Relaxed structures: Cmcm TiSi2(010) on Pm-3m CsHgF3(100)

8 cells of TiSi2(010) on 5 of CsHgF3(100), with [101] along [012]; the film is strained by +2.6% and +1.5% in the plane and −0.9% along its normal. The learned potential PET-MAD placed the film on the substrate, for up to three pairs of terminations. DFT then relaxed up to 6 Å on each side of the interface, with the rest of the substrate held and the rest of the film rigid, and the same atoms of each slab alone.

The interface (25 Cs, 75 F, 25 Hg, 64 Si and 32 Ti atoms), relaxed in r2SCAN+rVV10:
221
Lattice="4.5725 9.145 0 -9.145 4.5725 0 0 0 48" pbc="T T F"
F -2.294 2.288 7.024
F -6.866 6.86 7.024
F -2.294 6.86 7.024
F 2.279 6.86 7.024
F -2.294 11.433 7.024
Cs -4.578 4.571 7.235
Cs -0.005 4.571 7.235
Cs -4.578 9.143 7.235
Cs -0.005 9.143 7.235
Cs 4.567 9.143 7.235
Hg -2.289 2.289 9.268
F -0.003 2.275 9.318
F -6.866 4.574 9.319
F -2.294 4.574 9.319
F 2.279 4.573 9.319
F -4.575 6.847 9.318
F -0.003 6.847 9.318
Hg -6.861 6.862 9.268
Hg -2.289 6.862 9.268
Hg 2.284 6.862 9.268
F -2.294 9.146 9.319
F 2.279 9.146 9.319
F -4.575 11.42 9.318
Hg -2.289 11.434 9.268
F -0.003 11.42 9.318
F -2.288 2.283 11.558
Cs -4.576 4.569 11.608
Cs -0.004 4.569 11.608
F -6.861 6.855 11.558
F -2.288 6.855 11.558
F 2.284 6.855 11.558
Cs -4.576 9.142 11.608
Cs -0.004 9.142 11.608
Cs 4.569 9.142 11.608
F -2.288 11.428 11.558
F -4.573 2.286 13.845
Hg -2.286 2.286 13.845
F 0 2.286 13.845
F -6.859 4.572 13.845
F -2.286 4.572 13.845
F 2.286 4.572 13.845
Hg -6.859 6.859 13.845
F -4.572 6.859 13.845
Hg -2.286 6.859 13.845
F 0 6.859 13.845
Hg 2.286 6.859 13.845
F -2.286 9.145 13.845
F 2.286 9.145 13.845
F -4.572 11.431 13.845
Hg -2.286 11.431 13.845
Cs 0 0 16.132
F -2.286 2.286 16.132
Cs -4.572 4.572 16.132
Cs 0 4.572 16.132
F -6.859 6.859 16.132
F -2.286 6.859 16.132
F 2.286 6.859 16.132
Cs -4.572 9.145 16.132
Cs 0 9.145 16.132
F -2.286 11.431 16.132
F -4.573 2.286 18.418
Hg -2.286 2.286 18.418
F 0 2.286 18.418
F -6.859 4.572 18.418
F -2.286 4.572 18.418
F 2.286 4.572 18.418
Hg -6.859 6.859 18.418
F -4.572 6.859 18.418
Hg -2.286 6.859 18.418
F 0 6.859 18.418
Hg 2.286 6.859 18.418
F -2.286 9.145 18.418
F 2.286 9.145 18.418
F -4.572 11.431 18.418
Hg -2.286 11.431 18.418
Cs 0 0 20.704
F -2.286 2.286 20.704
Cs -4.572 4.572 20.704
Cs 0 4.572 20.704
F -6.859 6.859 20.704
F -2.286 6.859 20.704
F 2.286 6.859 20.704
Cs -4.572 9.145 20.704
Cs 0 9.145 20.704
F -2.286 11.431 20.704
F -4.573 2.286 22.991
Hg -2.286 2.286 22.991
F 0 2.286 22.991
F -6.859 4.572 22.991
F -2.286 4.572 22.991
F 2.286 4.572 22.991
Hg -6.859 6.859 22.991
F -4.572 6.859 22.991
Hg -2.286 6.859 22.991
F 0 6.859 22.991
Hg 2.286 6.859 22.991
F -2.286 9.145 22.991
F 2.286 9.145 22.991
F -4.572 11.431 22.991
Hg -2.286 11.431 22.991
Cs -4.428 9.246 24.95
Cs 0.014 0.099 25.028
Cs -4.603 4.472 25.017
Cs -0.066 4.596 25.045
F -2.193 2.004 25.331
F 1.959 6.646 25.294
F -6.777 6.816 25.324
F -2.453 7.082 25.312
F -2.097 11.474 25.33
Cs 0.018 9.062 25.472
F -4.731 11.565 26.534
F -2.342 4.506 26.674
Hg 2.5 5.946 27.446
Hg -6.202 7.489 27.433
Hg -1.821 2.393 27.541
Hg -3.089 6.624 27.476
Hg -2.643 11.877 27.534
F 0.403 3.723 27.883
F -5.244 4.861 27.876
F -8.305 5.264 27.886
F -0.471 6.681 27.892
F 1.983 8.522 27.899
F 0.236 11.201 27.928
F -1.702 9.273 28.017
F -4.123 9.486 28.326
Ti -4.716 5.559 29.548
Ti -3.616 2.128 29.645
Ti -0.113 3.326 29.637
Ti -8.125 4.509 29.592
Ti -1.148 6.736 29.617
Ti 2.177 7.945 29.648
Ti -5.684 9.08 29.643
Ti -2.511 10.002 29.571
Si -2.405 4.458 30.123
Si -1.263 1.029 30.198
Si -5.906 3.238 30.182
Si 1.106 5.594 30.216
Si -6.944 6.779 30.227
Si -4.712 11.435 30.227
Si -3.49 7.736 30.299
Si -0.101 9.001 30.302
Si -4.13 3.876 31.717
Si 0.469 1.573 31.771
Si -0.675 5.016 31.752
Si 2.766 6.162 31.8
Si -5.262 7.296 31.819
Si -1.811 8.429 31.838
Si 1.636 9.578 31.829
Si -2.977 11.876 31.786
Ti -1.827 2.736 32.348
Ti 1.604 3.865 32.38
Ti -6.383 5.019 32.371
Ti -2.96 6.127 32.365
Ti 0.47 7.286 32.39
Ti 3.903 8.45 32.4
Ti -4.106 9.578 32.367
Ti -0.677 10.726 32.374
Si -3.534 2.157 34.339
Si -0.108 3.295 34.34
Si -8.103 4.444 34.349
Si -4.679 5.579 34.341
Si -1.243 6.722 34.345
Si -5.818 9.009 34.345
Si -2.389 10.155 34.345
Si -1.248 1.014 34.379
Si -5.818 3.301 34.368
Si -2.39 4.438 34.366
Si 1.039 5.576 34.376
Si -6.966 6.721 34.371
Si -3.535 7.867 34.376
Si 2.181 7.869 34.353
Si -0.102 9.015 34.374
Si -4.674 11.296 34.376
Ti 0.467 1.581 36.317
Ti -4.106 3.867 36.317
Ti -0.676 5.01 36.317
Ti 2.753 6.154 36.317
Ti -5.249 7.297 36.317
Ti -1.819 8.44 36.317
Ti 1.61 9.583 36.317
Ti -2.962 11.869 36.317
Si -1.82 2.724 36.907
Si 1.61 3.867 36.907
Si -6.392 5.01 36.907
Si -2.963 6.153 36.907
Si 0.467 7.296 36.907
Si 3.896 8.44 36.907
Si -4.106 9.583 36.907
Si -0.676 10.726 36.907
Si -3.536 2.15 38.524
Si -0.106 3.293 38.524
Si -8.108 4.436 38.524
Si -4.679 5.58 38.524
Si -1.25 6.723 38.524
Si 2.18 7.866 38.524
Si -5.822 9.009 38.524
Si -2.393 10.152 38.524
Ti -1.249 1.006 38.986
Ti -5.821 3.292 38.986
Ti -2.392 4.435 38.986
Ti 1.038 5.578 38.986
Ti -6.964 6.721 38.986
Ti -3.535 7.864 38.986
Ti -0.106 9.008 38.986
Ti -4.678 11.294 38.986
Si 0.464 1.579 40.984
Si -1.825 2.727 41.002
Si -4.108 3.865 40.984
Si 1.605 3.87 41.002
Si -6.397 5.013 41.002
Si -0.679 5.008 40.984
Si -2.968 6.156 41.002
Si 2.75 6.151 40.984
Si -5.252 7.295 40.984
Si 0.462 7.299 41.002
Si -1.822 8.438 40.984
Si 3.891 8.442 41.002
Si -4.111 9.585 41.002
Si 1.607 9.581 40.984
Si -0.681 10.729 41.002
Si -2.965 11.867 40.984

The strained slab of Cmcm TiSi2(010) alone (64 Si and 32 Ti atoms), relaxed in r2SCAN+rVV10:
96
Lattice="4.5725 9.145 0 -9.145 4.5725 0 0 0 25.6" pbc="T T F"
Ti -3.526 2.162 7.176
Ti -0.097 3.305 7.176
Ti -8.099 4.448 7.176
Ti -4.669 5.591 7.176
Ti -1.24 6.734 7.176
Ti 2.189 7.877 7.176
Ti -5.812 9.02 7.176
Ti -2.383 10.163 7.176
Si -1.24 1.018 7.305
Si -5.812 3.305 7.305
Si -2.383 4.448 7.305
Si 1.046 5.591 7.305
Si -6.956 6.734 7.305
Si -3.526 7.877 7.305
Si -0.097 9.02 7.305
Si -4.669 11.307 7.305
Si 0.474 1.59 9.049
Si -4.098 3.876 9.049
Si -0.669 5.019 9.049
Si 2.761 6.162 9.049
Si -5.241 7.306 9.049
Si -1.812 8.449 9.049
Si 1.618 9.592 9.049
Si -2.955 11.878 9.049
Ti -1.812 2.733 9.709
Ti 1.618 3.876 9.709
Ti -6.384 5.019 9.709
Ti -2.955 6.163 9.709
Ti 0.475 7.306 9.709
Ti 3.904 8.449 9.709
Ti -4.098 9.592 9.709
Ti -0.669 10.735 9.709
Si -1.24 1.018 11.692
Si -3.527 2.162 11.668
Si -5.813 3.305 11.692
Si -0.097 3.305 11.668
Si -8.099 4.448 11.668
Si -2.384 4.448 11.692
Si -4.67 5.591 11.668
Si 1.046 5.591 11.692
Si -6.956 6.734 11.692
Si -1.24 6.734 11.668
Si -3.527 7.877 11.692
Si 2.189 7.877 11.668
Si -5.813 9.02 11.668
Si -0.097 9.02 11.692
Si -2.384 10.164 11.668
Si -4.67 11.306 11.692
Ti 0.474 1.59 13.664
Ti -4.099 3.877 13.664
Ti -0.669 5.02 13.664
Ti 2.76 6.163 13.664
Ti -5.242 7.306 13.664
Ti -1.812 8.449 13.664
Ti 1.617 9.592 13.664
Ti -2.955 11.879 13.664
Si -1.813 2.733 14.254
Si 1.617 3.876 14.254
Si -6.385 5.02 14.254
Si -2.956 6.163 14.254
Si 0.474 7.306 14.254
Si 3.903 8.449 14.254
Si -4.099 9.592 14.254
Si -0.67 10.735 14.254
Si -3.529 2.16 15.871
Si -0.1 3.303 15.871
Si -8.101 4.446 15.871
Si -4.672 5.589 15.871
Si -1.243 6.732 15.871
Si 2.187 7.875 15.871
Si -5.815 9.018 15.871
Si -2.386 10.161 15.871
Ti -1.242 1.015 16.333
Ti -5.814 3.301 16.333
Ti -2.385 4.445 16.333
Ti 1.044 5.588 16.333
Ti -6.958 6.731 16.333
Ti -3.528 7.874 16.333
Ti -0.099 9.017 16.333
Ti -4.671 11.303 16.333
Si 0.471 1.588 18.331
Si -1.818 2.736 18.349
Si -4.102 3.874 18.331
Si 1.612 3.879 18.349
Si -6.39 5.022 18.349
Si -0.672 5.018 18.331
Si -2.961 6.165 18.349
Si 2.757 6.161 18.331
Si -5.245 7.304 18.331
Si 0.468 7.309 18.349
Si -1.815 8.447 18.331
Si 3.898 8.452 18.349
Si -4.104 9.595 18.349
Si 1.614 9.59 18.331
Si -0.675 10.738 18.349
Si -2.958 11.876 18.331

The interface (25 Cs, 75 F, 25 Hg, 64 Si and 32 Ti atoms), relaxed in r2SCAN+rVV10:
221
Lattice="4.5725 9.145 0 -9.145 4.5725 0 0 0 48" pbc="T T F"
F -2.294 2.288 6.784
F -6.866 6.86 6.784
F -2.294 6.86 6.784
F 2.279 6.86 6.784
F -2.294 11.433 6.784
Cs -4.578 4.571 6.995
Cs -0.005 4.571 6.995
Cs -4.578 9.143 6.995
Cs -0.005 9.143 6.995
Cs 4.567 9.143 6.995
Hg -2.289 2.289 9.027
Hg -6.861 6.862 9.027
Hg -2.289 6.862 9.027
Hg 2.284 6.862 9.027
Hg -2.289 11.434 9.027
F -0.003 2.275 9.078
F -6.866 4.574 9.079
F -2.294 4.574 9.079
F 2.279 4.573 9.079
F -4.575 6.847 9.078
F -0.003 6.847 9.078
F -2.294 9.146 9.079
F 2.279 9.146 9.079
F -4.575 11.42 9.078
F -0.003 11.42 9.078
F -2.288 2.283 11.318
F -6.861 6.855 11.318
F -2.288 6.855 11.318
F 2.284 6.855 11.318
F -2.288 11.428 11.318
Cs -4.576 4.569 11.368
Cs -0.004 4.569 11.368
Cs -4.576 9.142 11.368
Cs -0.004 9.142 11.368
Cs 4.569 9.142 11.368
F -4.573 2.286 13.605
Hg -2.286 2.286 13.605
F 0 2.286 13.605
F -6.859 4.572 13.605
F -2.286 4.572 13.605
F 2.286 4.572 13.605
Hg -6.859 6.859 13.605
F -4.572 6.859 13.605
Hg -2.286 6.859 13.605
F 0 6.859 13.605
Hg 2.286 6.859 13.605
F -2.286 9.145 13.605
F 2.286 9.145 13.605
F -4.572 11.431 13.605
Hg -2.286 11.431 13.605
Cs 0 0 15.892
F -2.286 2.286 15.892
Cs -4.572 4.572 15.892
Cs 0 4.572 15.892
F -6.859 6.859 15.892
F -2.286 6.859 15.892
F 2.286 6.859 15.892
Cs -4.572 9.145 15.892
Cs 0 9.145 15.892
F -2.286 11.431 15.892
F -4.573 2.286 18.178
Hg -2.286 2.286 18.178
F 0 2.286 18.178
F -6.859 4.572 18.178
F -2.286 4.572 18.178
F 2.286 4.572 18.178
Hg -6.859 6.859 18.178
F -4.572 6.859 18.178
Hg -2.286 6.859 18.178
F 0 6.859 18.178
Hg 2.286 6.859 18.178
F -2.286 9.145 18.178
F 2.286 9.145 18.178
F -4.572 11.431 18.178
Hg -2.286 11.431 18.178
Cs 0 0 20.464
F -2.286 2.286 20.464
Cs -4.572 4.572 20.464
Cs 0 4.572 20.464
F -6.859 6.859 20.464
F -2.286 6.859 20.464
F 2.286 6.859 20.464
Cs -4.572 9.145 20.464
Cs 0 9.145 20.464
F -2.286 11.431 20.464
F -4.573 2.286 22.75
Hg -2.286 2.286 22.75
F 0 2.286 22.75
F -6.859 4.572 22.75
F -2.286 4.572 22.75
F 2.286 4.572 22.75
Hg -6.859 6.859 22.75
F -4.572 6.859 22.75
Hg -2.286 6.859 22.75
F 0 6.859 22.75
Hg 2.286 6.859 22.75
F -2.286 9.145 22.75
F 2.286 9.145 22.75
F -4.572 11.431 22.75
Hg -2.286 11.431 22.75
Cs -4.376 4.72 24.742
Cs -0.05 9.142 24.716
Cs -0.016 4.355 24.846
Cs 4.262 9.123 24.854
F -6.682 7.394 24.988
F -2.462 2.318 25.089
F -2.37 6.77 25.086
F 2.548 6.871 25.066
F -2.122 11.235 25.059
Cs -4.464 9.31 25.174
F -6.927 4.809 25.64
F 0.149 6.737 26.09
Hg -6.992 6.638 27.07
Hg -1.84 12.202 27.095
Hg -3.259 2.376 27.357
Hg -1.588 6.398 27.475
Hg 1.869 7.201 27.499
F -1 0.758 27.636
F -4.042 7.699 27.647
F -0.368 9.056 27.642
F -4.575 11.522 27.595
F -0.41 3.421 28.103
F -6.11 9.222 28.14
F -4.133 5.088 28.216
F -2.713 9.907 28.189
Si -4.889 11.383 29.218
Si -1.379 0.865 29.255
Si -2.809 4.58 29.326
Si -3.805 7.797 29.269
Si -0.313 8.972 29.297
Si -6.055 3.223 29.496
Si -7.183 6.686 29.46
Si 0.77 5.623 29.862
Ti -0.322 3.267 30.012
Ti -3.708 2.119 30.116
Ti -6.062 9.016 30.067
Ti -2.635 10.079 30.082
Ti -8.28 4.42 30.219
Ti -4.987 5.563 30.227
Ti -1.539 6.705 30.197
Ti 1.979 7.842 30.162
Si 0.236 1.555 32.112
Si -2.04 2.706 32.059
Si -4.327 3.843 32.102
Si 1.374 3.853 32.094
Si -0.926 4.982 32.094
Si -3.221 6.135 32.12
Si 2.536 6.137 32.113
Si -5.491 7.289 32.128
Si 0.234 7.286 32.105
Si -2.066 8.418 32.113
Si 3.676 8.418 32.111
Si -4.345 9.559 32.085
Si 1.387 9.567 32.092
Si -0.903 10.696 32.077
Si -3.19 11.839 32.12
Si -6.635 4.983 32.156
Ti -1.483 0.997 34.142
Ti -2.623 4.409 34.144
Ti 0.805 5.558 34.133
Ti -0.34 9.001 34.146
Ti -6.048 3.26 34.15
Ti -7.205 6.714 34.154
Ti -3.772 7.855 34.155
Ti -4.908 11.271 34.158
Si -3.768 2.133 34.706
Si -0.339 3.276 34.706
Si -8.341 4.419 34.706
Si -4.912 5.562 34.706
Si -1.482 6.705 34.706
Si 1.947 7.848 34.706
Si -6.055 8.992 34.706
Si -2.625 10.135 34.706
Si -2.053 2.701 36.272
Si 1.376 3.845 36.272
Si -6.625 4.988 36.272
Si -3.196 6.131 36.272
Si 0.233 7.274 36.272
Si 3.663 8.417 36.272
Si -4.339 9.56 36.272
Si -0.91 10.703 36.272
Ti 0.234 1.557 36.826
Ti -4.338 3.843 36.826
Ti -0.909 4.987 36.826
Ti 2.52 6.13 36.826
Ti -5.482 7.273 36.826
Ti -2.052 8.416 36.826
Ti 1.377 9.559 36.826
Ti -3.195 11.845 36.826
Si -1.479 0.992 38.822
Si -3.765 2.134 38.836
Si -6.052 3.278 38.822
Si -0.336 3.277 38.836
Si -8.338 4.42 38.836
Si -2.622 4.421 38.822
Si -4.908 5.564 38.836
Si 0.807 5.564 38.822
Si -7.195 6.708 38.822
Si -1.479 6.707 38.836
Si 1.95 7.85 38.836
Si -3.765 7.851 38.822
Si -6.051 8.993 38.836
Si -0.336 8.994 38.822
Si -2.622 10.136 38.836
Si -4.909 11.28 38.822
Ti -2.052 2.701 40.789
Ti 1.377 3.844 40.789
Ti -6.625 4.987 40.789
Ti -3.196 6.131 40.789
Ti 0.234 7.274 40.789
Ti 3.663 8.417 40.789
Ti -4.339 9.56 40.789
Ti -0.909 10.703 40.789
Si 0.234 1.556 41.318
Si -4.339 3.842 41.318
Si -0.909 4.986 41.318
Si 2.52 6.129 41.318
Si -5.482 7.272 41.318
Si -2.053 8.415 41.318
Si 1.377 9.558 41.318
Si -3.196 11.844 41.318

The strained slab of Cmcm TiSi2(010) alone (64 Si and 32 Ti atoms), relaxed in r2SCAN+rVV10:
96
Lattice="4.5725 9.145 0 -9.145 4.5725 0 0 0 25.6" pbc="T T F"
Si -1.469 1.002 7.054
Si -6.042 3.288 7.054
Si -2.612 4.431 7.054
Si 0.817 5.574 7.054
Si -7.185 6.717 7.054
Si -3.756 7.86 7.054
Si -0.326 9.003 7.054
Si -4.899 11.29 7.054
Ti -3.755 2.145 7.488
Ti -0.326 3.288 7.488
Ti -8.328 4.431 7.488
Ti -4.898 5.574 7.488
Ti -1.469 6.717 7.488
Ti 1.96 7.861 7.488
Ti -6.042 9.004 7.488
Ti -2.612 10.147 7.488
Si 0.245 1.574 9.447
Si -2.041 2.717 9.45
Si -4.327 3.86 9.446
Si 1.389 3.86 9.45
Si -6.613 5.003 9.45
Si -0.898 5.003 9.447
Si -3.184 6.146 9.45
Si 2.532 6.146 9.447
Si -5.47 7.29 9.446
Si 0.245 7.289 9.45
Si -2.041 8.432 9.446
Si 3.675 8.433 9.45
Si -4.327 9.576 9.45
Si 1.389 9.576 9.447
Si -0.898 10.719 9.45
Si -3.184 11.862 9.446
Ti -1.469 1.002 11.437
Ti -6.042 3.288 11.437
Ti -2.612 4.431 11.436
Ti 0.817 5.575 11.437
Ti -7.185 6.718 11.437
Ti -3.756 7.861 11.437
Ti -0.326 9.004 11.437
Ti -4.899 11.29 11.437
Si -3.756 2.146 12.02
Si -0.326 3.289 12.02
Si -8.328 4.432 12.02
Si -4.899 5.575 12.02
Si -1.47 6.718 12.02
Si 1.96 7.861 12.02
Si -6.042 9.005 12.02
Si -2.613 10.148 12.02
Si -2.04 2.715 13.586
Si 1.389 3.858 13.586
Si -6.613 5.001 13.586
Si -3.183 6.144 13.586
Si 0.246 7.287 13.586
Si 3.675 8.43 13.586
Si -4.327 9.573 13.586
Si -0.897 10.716 13.586
Ti 0.247 1.57 14.14
Ti -4.326 3.856 14.14
Ti -0.896 5 14.14
Ti 2.533 6.143 14.14
Ti -5.469 7.286 14.14
Ti -2.04 8.429 14.14
Ti 1.39 9.572 14.14
Ti -3.183 11.858 14.14
Si -1.467 1.005 16.136
Si -6.039 3.291 16.136
Si -2.61 4.434 16.136
Si 0.82 5.577 16.136
Si -7.182 6.721 16.136
Si -3.753 7.864 16.136
Si -0.323 9.007 16.136
Si -4.896 11.293 16.136
Si -3.753 2.147 16.15
Si -0.323 3.29 16.15
Si -8.325 4.433 16.15
Si -4.896 5.577 16.15
Si -1.466 6.72 16.15
Si 1.963 7.863 16.15
Si -6.039 9.006 16.15
Si -2.61 10.149 16.15
Ti -2.04 2.714 18.103
Ti 1.39 3.857 18.103
Ti -6.612 5 18.103
Ti -3.183 6.144 18.103
Ti 0.247 7.287 18.103
Ti 3.676 8.43 18.103
Ti -4.326 9.573 18.103
Ti -0.897 10.716 18.103
Si 0.246 1.569 18.632
Si -4.326 3.855 18.632
Si -0.897 4.998 18.632
Si 2.533 6.142 18.632
Si -5.469 7.285 18.632
Si -2.04 8.428 18.632
Si 1.389 9.571 18.632
Si -3.183 11.857 18.632

The interface (25 Cs, 75 F, 25 Hg, 64 Si and 32 Ti atoms), relaxed in r2SCAN+rVV10:
221
Lattice="4.5725 9.145 0 -9.145 4.5725 0 0 0 48" pbc="T T F"
F -2.294 2.288 7.037
F -6.866 6.86 7.037
F -2.294 6.86 7.037
F 2.279 6.86 7.037
F -2.294 11.433 7.037
Cs -4.578 4.571 7.248
Cs -0.005 4.571 7.248
Cs -4.578 9.143 7.248
Cs -0.005 9.143 7.248
Cs 4.567 9.143 7.248
Hg -2.289 2.289 9.281
F -0.003 2.275 9.331
F -6.866 4.574 9.333
F -2.294 4.574 9.333
F 2.279 4.573 9.333
F -4.575 6.847 9.331
F -0.003 6.847 9.331
Hg -6.861 6.862 9.281
Hg -2.289 6.862 9.281
Hg 2.284 6.862 9.281
F -2.294 9.146 9.333
F 2.279 9.146 9.333
F -4.575 11.42 9.331
Hg -2.289 11.434 9.281
F -0.003 11.42 9.331
F -2.288 2.283 11.572
Cs -4.576 4.569 11.621
Cs -0.004 4.569 11.621
F -6.861 6.855 11.572
F -2.288 6.855 11.572
F 2.284 6.855 11.572
Cs -4.576 9.142 11.621
Cs -0.004 9.142 11.621
Cs 4.569 9.142 11.621
F -2.288 11.428 11.572
F -4.573 2.286 13.859
Hg -2.286 2.286 13.859
F 0 2.286 13.859
F -6.859 4.572 13.859
F -2.286 4.572 13.859
F 2.286 4.572 13.859
Hg -6.859 6.859 13.859
F -4.572 6.859 13.859
Hg -2.286 6.859 13.859
F 0 6.859 13.859
Hg 2.286 6.859 13.859
F -2.286 9.145 13.859
F 2.286 9.145 13.859
F -4.572 11.431 13.859
Hg -2.286 11.431 13.859
Cs 0 0 16.145
F -2.286 2.286 16.145
Cs -4.572 4.572 16.145
Cs 0 4.572 16.145
F -6.859 6.859 16.145
F -2.286 6.859 16.145
F 2.286 6.859 16.145
Cs -4.572 9.145 16.145
Cs 0 9.145 16.145
F -2.286 11.431 16.145
F -4.573 2.286 18.431
Hg -2.286 2.286 18.431
F 0 2.286 18.431
F -6.859 4.572 18.431
F -2.286 4.572 18.431
F 2.286 4.572 18.431
Hg -6.859 6.859 18.431
F -4.572 6.859 18.431
Hg -2.286 6.859 18.431
F 0 6.859 18.431
Hg 2.286 6.859 18.431
F -2.286 9.145 18.431
F 2.286 9.145 18.431
F -4.572 11.431 18.431
Hg -2.286 11.431 18.431
Cs 0 0 20.718
F -2.286 2.286 20.718
Cs -4.572 4.572 20.718
Cs 0 4.572 20.718
F -6.859 6.859 20.718
F -2.286 6.859 20.718
F 2.286 6.859 20.718
Cs -4.572 9.145 20.718
Cs 0 9.145 20.718
F -2.286 11.431 20.718
F -4.573 2.286 23.004
Hg -2.286 2.286 23.004
F 0 2.286 23.004
F -6.859 4.572 23.004
F -2.286 4.572 23.004
F 2.286 4.572 23.004
Hg -6.859 6.859 23.004
F -4.572 6.859 23.004
Hg -2.286 6.859 23.004
F 0 6.859 23.004
Hg 2.286 6.859 23.004
F -2.286 9.145 23.004
F 2.286 9.145 23.004
F -4.572 11.431 23.004
Hg -2.286 11.431 23.004
Cs -4.627 9.105 24.954
Cs -8.98 4.598 25.087
Cs -4.643 4.584 25.139
Cs -0.058 4.603 25.11
Cs 0.076 9.097 25.089
F -6.989 6.917 25.215
F 2.371 7.336 25.347
F -1.82 11.428 25.332
F -2.479 2.28 25.357
F -2.348 6.38 25.506
F -2.281 8.809 26.541
F -4.127 11.371 26.632
F 2.257 5 26.675
F 0.03 2.239 26.802
F -4.951 6.852 26.788
Hg -2.128 2.24 27.495
Hg 2.909 6.959 27.566
Hg -6.988 7.453 27.59
Hg -2.153 10.874 27.551
Hg -2.891 7.024 27.699
F -4.536 3.798 28.237
F -6.965 4.648 28.181
F 0.941 9.204 28.175
F -1.303 4.742 28.266
F -0.118 6.896 28.276
Si 1.05 3.449 29.836
Si -7.11 4.648 29.815
Si 3.405 8.056 29.783
Si -4.679 9.239 29.819
Si 1.054 9.233 29.833
Si -1.218 10.464 29.8
Si -2.362 2.334 29.913
Si -4.621 3.49 29.853
Si -1.154 4.531 29.896
Si 0.132 6.945 29.895
Si -5.752 6.99 29.948
Si -0.071 1.25 29.982
Si 2.265 5.725 29.987
Si -3.59 5.952 29.993
Si -2.514 8.198 29.995
Si -3.61 11.484 29.971
Ti -2.934 4.134 31.747
Ti -0.674 8.68 31.746
Ti 0.418 5.242 31.846
Ti 2.731 9.811 31.824
Ti -1.81 12.14 31.77
Ti -7.472 6.421 31.874
Ti -5.265 10.988 31.933
Ti -4.08 7.564 31.971
Si -0.658 2.948 32.439
Si -5.214 5.274 32.44
Si 1.589 7.535 32.436
Si -6.386 8.718 32.38
Si -2.959 9.853 32.401
Si 0.467 10.982 32.423
Si -4.099 13.28 32.37
Si -1.813 6.413 32.469
Si -2.387 2.41 34.028
Si 1.064 3.562 34.01
Si -6.96 4.689 34.01
Si 3.339 8.139 34.004
Si -4.671 9.267 34.006
Si -1.25 10.403 34.005
Si -3.522 5.827 34.059
Si -0.097 6.985 34.065
Ti -0.095 1.264 34.573
Ti -4.668 3.551 34.573
Ti -1.238 4.694 34.573
Ti 2.191 5.837 34.573
Ti -5.811 6.98 34.573
Ti -2.381 8.123 34.573
Ti 1.048 9.266 34.573
Ti -3.524 11.553 34.573
Si -2.954 4.125 36.545
Si 0.475 5.268 36.545
Si -7.527 6.411 36.545
Si -4.098 7.554 36.545
Si -0.668 8.697 36.545
Si 2.761 9.84 36.545
Si -5.241 10.984 36.545
Si -1.811 12.127 36.545
Si -0.67 2.981 36.553
Si -5.242 5.267 36.553
Si -1.813 6.41 36.553
Si 1.616 7.553 36.553
Si -6.386 8.697 36.553
Si -2.956 9.84 36.553
Si 0.473 10.983 36.553
Si -4.099 13.269 36.553
Ti -2.382 2.407 38.504
Ti 1.048 3.55 38.504
Ti -6.954 4.693 38.504
Ti -3.525 5.836 38.504
Ti -0.096 6.979 38.504
Ti 3.334 8.123 38.504
Ti -4.668 9.266 38.504
Ti -1.239 10.409 38.504
Si -0.094 1.265 39.12
Si -4.667 3.552 39.12
Si -1.238 4.695 39.12
Si 2.192 5.838 39.12
Si -5.81 6.981 39.12
Si -2.381 8.124 39.12
Si 1.049 9.267 39.12
Si -3.524 11.554 39.12
Si -2.952 4.122 40.839
Si 0.478 5.265 40.839
Si -7.524 6.409 40.839
Si -4.095 7.552 40.839
Si -0.666 8.695 40.839
Si 2.764 9.838 40.839
Si -5.238 10.981 40.839
Si -1.809 12.124 40.839
Ti -0.665 2.979 40.999
Ti -5.238 5.265 40.999
Ti -1.809 6.408 40.999
Ti 1.621 7.551 40.999
Ti -6.381 8.695 40.999
Ti -2.952 9.838 40.999
Ti 0.478 10.981 40.999
Ti -4.095 13.267 40.999
